Relaxed structures from a DFT study of HCl adsorbed on Si-terminated C54-TiSi2(111) precovered with 8.8 Si per nm²

They can include metastable forms and reference structures, such as a clean host or a free molecule. Learned potentials proposed many of the starting structures, and made any amorphous part.

A slab (ClHSi60Ti24), relaxed in rev-vdW-DF2 with the first 30 atoms held:
86
Lattice="11.8869 0 0 -3.2621 11.4608 0 0 0 25" pbc="T T F"
Si 0.07 2.651 6
Si 6.014 2.651 6
Si 2.945 6.471 6
Si 8.889 6.471 6
Si -0.123 10.292 6
Si 5.82 10.292 6
Si 3.042 1.896 6.934
Si 8.986 1.896 6.934
Si -0.026 5.716 6.934
Si 5.917 5.716 6.934
Si 2.849 9.536 6.934
Si 8.792 9.536 6.934
Ti 5.072 0.384 7.256
Ti 11.016 0.384 7.256
Ti 2.004 4.204 7.256
Ti 7.947 4.204 7.256
Ti -1.065 8.024 7.256
Ti 4.879 8.024 7.256
Ti -0.968 3.448 8.19
Ti 4.975 3.448 8.19
Ti 1.907 7.269 8.19
Ti 7.85 7.269 8.19
Ti -1.162 11.089 8.19
Ti 4.782 11.089 8.19
Si 1.062 1.936 8.512
Si 7.005 1.936 8.512
Si 3.937 5.757 8.512
Si 9.88 5.757 8.512
Si 0.868 9.577 8.512
Si 6.812 9.577 8.512
Si 4.015 1.184 9.428
Si 9.959 1.184 9.428
Si 0.949 5.004 9.427
Si 6.891 5.003 9.427
Si -2.12 8.824 9.428
Si 3.822 8.825 9.428
Si 2.914 3.442 9.702
Si 8.858 3.442 9.701
Si -0.153 7.263 9.703
Si 5.789 7.262 9.701
Si 2.722 11.082 9.702
Si 8.664 11.082 9.702
Si -0.038 2.657 10.681
Si 5.904 2.655 10.683
Si 2.836 6.475 10.684
Si 8.78 6.474 10.683
Si -0.234 10.296 10.687
Si 5.71 10.295 10.686
Ti 2.023 1.161 10.992
Ti 7.968 1.16 10.994
Ti -1.044 4.981 10.988
Ti 4.898 4.98 10.99
Ti 1.829 8.8 10.992
Ti 7.772 8.798 10.986
Ti 4.935 0.386 11.93
Ti 10.874 0.387 11.932
Ti 1.863 4.204 11.933
Ti 7.807 4.203 11.93
Ti -1.204 8.026 11.935
Ti 4.74 8.027 11.933
Si 3.925 2.743 12.173
Si 9.872 2.746 12.167
Si 0.856 6.561 12.173
Si 6.799 6.56 12.169
Si -2.22 10.383 12.172
Si 3.731 10.382 12.177
Si 0.95 1.889 13.204
Si 6.899 1.893 13.201
Si 3.832 5.713 13.2
Si 9.774 5.711 13.199
Si 0.783 9.547 13.206
Si 6.712 9.54 13.202
Si 2.871 0.43 13.563
Si 8.814 0.424 13.581
Si -0.205 4.242 13.569
Si 5.741 4.244 13.567
Si 8.606 8.05 13.551
Si 2.675 8.059 13.572
Si 4.802 1.965 14.345
Si 10.737 1.964 14.34
Si 1.734 5.782 14.345
Si 7.676 5.782 14.343
Si -1.323 9.589 14.323
Si 4.613 9.603 14.344
H -2.887 10.275 16.062
Cl 7.979 10.71 16.773

A slab (ClHSi60Ti24), relaxed in rev-vdW-DF2 with the first 30 atoms held:
86
Lattice="11.8869 0 0 -3.2621 11.4608 0 0 0 25" pbc="T T F"
Si 0.07 2.651 6
Si 6.014 2.651 6
Si 2.945 6.471 6
Si 8.889 6.471 6
Si -0.123 10.292 6
Si 5.82 10.292 6
Si 3.042 1.896 6.934
Si 8.986 1.896 6.934
Si -0.026 5.716 6.934
Si 5.917 5.716 6.934
Si 2.849 9.536 6.934
Si 8.792 9.536 6.934
Ti 5.072 0.384 7.256
Ti 11.016 0.384 7.256
Ti 2.004 4.204 7.256
Ti 7.947 4.204 7.256
Ti -1.065 8.024 7.256
Ti 4.879 8.024 7.256
Ti -0.968 3.448 8.19
Ti 4.975 3.448 8.19
Ti 1.907 7.269 8.19
Ti 7.85 7.269 8.19
Ti -1.162 11.089 8.19
Ti 4.782 11.089 8.19
Si 1.062 1.936 8.512
Si 7.005 1.936 8.512
Si 3.937 5.757 8.512
Si 9.88 5.757 8.512
Si 0.868 9.577 8.512
Si 6.812 9.577 8.512
Si 4.016 1.184 9.428
Si 9.959 1.184 9.428
Si 0.949 5.004 9.427
Si 6.891 5.003 9.427
Si -2.12 8.824 9.428
Si 3.822 8.824 9.428
Si 2.914 3.441 9.702
Si 8.858 3.442 9.701
Si -0.154 7.262 9.702
Si 5.788 7.261 9.701
Si 2.722 11.082 9.702
Si 8.664 11.082 9.702
Si -0.038 2.656 10.681
Si 5.904 2.654 10.683
Si 2.835 6.475 10.684
Si 8.779 6.474 10.683
Si -0.234 10.296 10.687
Si 5.71 10.295 10.686
Ti 2.023 1.161 10.992
Ti 7.969 1.16 10.994
Ti -1.044 4.981 10.988
Ti 4.898 4.979 10.99
Ti 1.829 8.8 10.992
Ti 7.771 8.798 10.986
Ti 4.934 0.386 11.93
Ti 10.875 0.387 11.932
Ti 1.863 4.204 11.933
Ti 7.806 4.202 11.93
Ti -1.205 8.026 11.935
Ti 4.739 8.026 11.932
Si 3.925 2.743 12.173
Si 9.871 2.745 12.168
Si 0.856 6.561 12.174
Si 6.799 6.56 12.169
Si -2.22 10.383 12.171
Si 3.731 10.382 12.177
Si 0.951 1.888 13.204
Si 6.899 1.89 13.202
Si 3.832 5.712 13.201
Si 9.773 5.709 13.199
Si 0.781 9.544 13.207
Si 6.711 9.538 13.204
Si 2.872 0.429 13.563
Si 8.814 0.424 13.581
Si -0.204 4.242 13.568
Si 5.741 4.242 13.567
Si 8.606 8.049 13.551
Si 2.675 8.059 13.571
Si 4.802 1.964 14.346
Si 10.738 1.964 14.34
Si 1.735 5.782 14.345
Si 7.676 5.781 14.343
Si -1.325 9.589 14.323
Si 4.612 9.603 14.345
H -2.876 10.291 16.081
Cl 8.01 10.749 16.804

A slab (ClHSi60Ti24), relaxed in rev-vdW-DF2 with the first 30 atoms held:
86
Lattice="11.8869 0 0 -3.2621 11.4608 0 0 0 25" pbc="T T F"
Si 0.07 2.651 6
Si 6.014 2.651 6
Si 2.945 6.471 6
Si 8.889 6.471 6
Si -0.123 10.292 6
Si 5.82 10.292 6
Si 3.042 1.896 6.934
Si 8.986 1.896 6.934
Si -0.026 5.716 6.934
Si 5.917 5.716 6.934
Si 2.849 9.536 6.934
Si 8.792 9.536 6.934
Ti 5.072 0.384 7.256
Ti 11.016 0.384 7.256
Ti 2.004 4.204 7.256
Ti 7.947 4.204 7.256
Ti -1.065 8.024 7.256
Ti 4.879 8.024 7.256
Ti -0.968 3.448 8.19
Ti 4.975 3.448 8.19
Ti 1.907 7.269 8.19
Ti 7.85 7.269 8.19
Ti -1.162 11.089 8.19
Ti 4.782 11.089 8.19
Si 1.062 1.936 8.512
Si 7.005 1.936 8.512
Si 3.937 5.757 8.512
Si 9.88 5.757 8.512
Si 0.868 9.577 8.512
Si 6.812 9.577 8.512
Si 4.016 1.184 9.427
Si 9.959 1.183 9.428
Si 0.948 5.004 9.427
Si 6.892 5.003 9.429
Si -2.121 8.824 9.428
Si 3.823 8.824 9.428
Si 2.914 3.442 9.702
Si 8.858 3.442 9.704
Si -0.154 7.262 9.702
Si 5.788 7.262 9.701
Si 2.721 11.082 9.702
Si 8.664 11.082 9.701
Si -0.041 2.654 10.684
Si 5.905 2.653 10.685
Si 2.835 6.475 10.684
Si 8.779 6.475 10.688
Si -0.233 10.296 10.682
Si 5.709 10.296 10.683
Ti 2.024 1.161 10.989
Ti 7.968 1.161 10.992
Ti -1.045 4.979 10.99
Ti 4.897 4.978 10.989
Ti 1.83 8.801 10.991
Ti 7.774 8.801 10.993
Ti 4.932 0.384 11.93
Ti 10.876 0.385 11.928
Ti 1.863 4.205 11.933
Ti 7.805 4.206 11.934
Ti -1.203 8.028 11.93
Ti 4.737 8.028 11.931
Si 3.926 2.74 12.172
Si 9.867 2.741 12.179
Si 0.855 6.562 12.172
Si 6.788 6.562 12.167
Si -2.212 10.386 12.17
Si 3.731 10.386 12.174
Si 0.951 1.889 13.197
Si 6.901 1.891 13.207
Si 3.834 5.718 13.201
Si 9.783 5.719 13.197
Si 0.762 9.537 13.2
Si 6.703 9.539 13.198
Si 2.869 0.429 13.568
Si 8.815 0.428 13.575
Si -0.206 4.24 13.574
Si 5.732 4.239 13.558
Si 2.672 8.065 13.571
Si 8.62 8.075 13.567
Si 4.802 1.963 14.347
Si 1.734 5.783 14.341
Si 7.68 5.805 14.332
Si -1.336 9.608 14.341
Si 4.607 9.608 14.344
Si 10.747 1.962 14.351
H 7.885 4.243 16.186
Cl 7.951 3.114 16.859

A slab (ClHSi60Ti24), relaxed in rev-vdW-DF2 with the first 30 atoms held:
86
Lattice="11.8869 0 0 -3.2621 11.4608 0 0 0 25" pbc="T T F"
Si 0.07 2.651 6
Si 6.014 2.651 6
Si 2.945 6.471 6
Si 8.889 6.471 6
Si -0.123 10.292 6
Si 5.82 10.292 6
Si 3.042 1.896 6.934
Si 8.986 1.896 6.934
Si -0.026 5.716 6.934
Si 5.917 5.716 6.934
Si 2.849 9.536 6.934
Si 8.792 9.536 6.934
Ti 5.072 0.384 7.256
Ti 11.016 0.384 7.256
Ti 2.004 4.204 7.256
Ti 7.947 4.204 7.256
Ti -1.065 8.024 7.256
Ti 4.879 8.024 7.256
Ti -0.968 3.448 8.19
Ti 4.975 3.448 8.19
Ti 1.907 7.269 8.19
Ti 7.85 7.269 8.19
Ti -1.162 11.089 8.19
Ti 4.782 11.089 8.19
Si 1.062 1.936 8.512
Si 7.005 1.936 8.512
Si 3.937 5.757 8.512
Si 9.88 5.757 8.512
Si 0.868 9.577 8.512
Si 6.812 9.577 8.512
Si 4.016 1.184 9.428
Si 9.96 1.184 9.428
Si 0.947 5.004 9.428
Si 6.891 5.004 9.427
Si -2.12 8.823 9.428
Si 3.823 8.824 9.427
Si 2.914 3.441 9.701
Si 8.858 3.442 9.702
Si -0.153 7.262 9.703
Si 5.789 7.262 9.702
Si 2.721 11.082 9.702
Si 8.663 11.082 9.701
Si -0.04 2.655 10.683
Si 5.904 2.655 10.682
Si 2.834 6.474 10.684
Si 8.78 6.474 10.685
Si -0.233 10.295 10.688
Si 5.71 10.295 10.684
Ti 2.024 1.16 10.993
Ti 7.967 1.16 10.991
Ti -1.044 4.981 10.992
Ti 4.899 4.98 10.989
Ti 1.83 8.799 10.99
Ti 7.771 8.798 10.988
Ti 4.934 0.387 11.931
Ti 10.874 0.388 11.931
Ti 1.864 4.205 11.929
Ti 7.807 4.204 11.93
Ti -1.206 8.027 11.934
Ti 4.738 8.026 11.933
Si 3.925 2.745 12.17
Si 9.868 2.745 12.174
Si 0.855 6.562 12.179
Si 6.801 6.56 12.171
Si -2.224 10.382 12.169
Si 3.73 10.383 12.172
Si 0.954 1.897 13.199
Si 6.899 1.896 13.2
Si 3.827 5.71 13.197
Si 9.775 5.711 13.206
Si 0.772 9.539 13.198
Si 6.708 9.539 13.201
Si 2.87 0.432 13.568
Si 8.808 0.424 13.571
Si -0.197 4.248 13.575
Si 5.744 4.248 13.568
Si 2.67 8.059 13.574
Si 8.606 8.058 13.557
Si 4.801 1.967 14.341
Si 10.744 1.967 14.344
Si 7.676 5.783 14.347
Si -1.33 9.62 14.332
Si 4.608 9.603 14.341
Si 1.736 5.782 14.351
H -1.126 8.068 16.188
Cl -1.056 6.936 16.857

A slab (ClHSi60Ti24), relaxed in rev-vdW-DF2 with the first 30 atoms held:
86
Lattice="11.8869 0 0 -3.2621 11.4608 0 0 0 25" pbc="T T F"
Si 0.07 2.651 6
Si 6.014 2.651 6
Si 2.945 6.471 6
Si 8.889 6.471 6
Si -0.123 10.292 6
Si 5.82 10.292 6
Si 3.042 1.896 6.934
Si 8.986 1.896 6.934
Si -0.026 5.716 6.934
Si 5.917 5.716 6.934
Si 2.849 9.536 6.934
Si 8.792 9.536 6.934
Ti 5.072 0.384 7.256
Ti 11.016 0.384 7.256
Ti 2.004 4.204 7.256
Ti 7.947 4.204 7.256
Ti -1.065 8.024 7.256
Ti 4.879 8.024 7.256
Ti -0.968 3.448 8.19
Ti 4.975 3.448 8.19
Ti 1.907 7.269 8.19
Ti 7.85 7.269 8.19
Ti -1.162 11.089 8.19
Ti 4.782 11.089 8.19
Si 1.062 1.936 8.512
Si 7.005 1.936 8.512
Si 3.937 5.757 8.512
Si 9.88 5.757 8.512
Si 0.868 9.577 8.512
Si 6.812 9.577 8.512
Si 4.015 1.184 9.428
Si 9.959 1.184 9.428
Si 0.947 5.003 9.427
Si 6.892 5.004 9.427
Si -2.121 8.824 9.428
Si 3.823 8.824 9.428
Si 2.915 3.442 9.701
Si 8.858 3.441 9.702
Si -0.155 7.262 9.701
Si 5.79 7.262 9.702
Si 2.721 11.082 9.702
Si 8.665 11.082 9.702
Si -0.039 2.654 10.683
Si 5.905 2.656 10.681
Si 2.836 6.474 10.683
Si 8.778 6.475 10.684
Si -0.234 10.295 10.686
Si 5.709 10.296 10.687
Ti 2.025 1.16 10.994
Ti 7.967 1.161 10.992
Ti -1.045 4.98 10.99
Ti 4.899 4.981 10.988
Ti 1.828 8.798 10.986
Ti 7.772 8.8 10.992
Ti 4.931 0.387 11.932
Ti 10.878 0.386 11.93
Ti 1.863 4.203 11.93
Ti 7.806 4.204 11.933
Ti -1.204 8.026 11.932
Ti 4.739 8.026 11.935
Si 3.928 2.746 12.168
Si 9.868 2.743 12.173
Si 0.856 6.56 12.17
Si 6.799 6.561 12.174
Si -2.213 10.382 12.177
Si 3.723 10.383 12.172
Si 0.955 1.891 13.202
Si 6.894 1.888 13.204
Si 3.83 5.709 13.199
Si 9.775 5.711 13.201
Si 0.768 9.538 13.204
Si 6.725 9.545 13.207
Si 2.871 0.424 13.581
Si 8.815 0.43 13.563
Si -0.202 4.243 13.567
Si 5.74 4.242 13.568
Si 2.663 8.05 13.551
Si 8.618 8.059 13.571
Si 4.794 1.964 14.34
Si 10.746 1.965 14.346
Si 1.733 5.782 14.344
Si 7.678 5.782 14.345
Si -1.331 9.603 14.345
Si 4.619 9.59 14.324
H 3.055 10.278 16.08
Cl 2.043 10.728 16.792
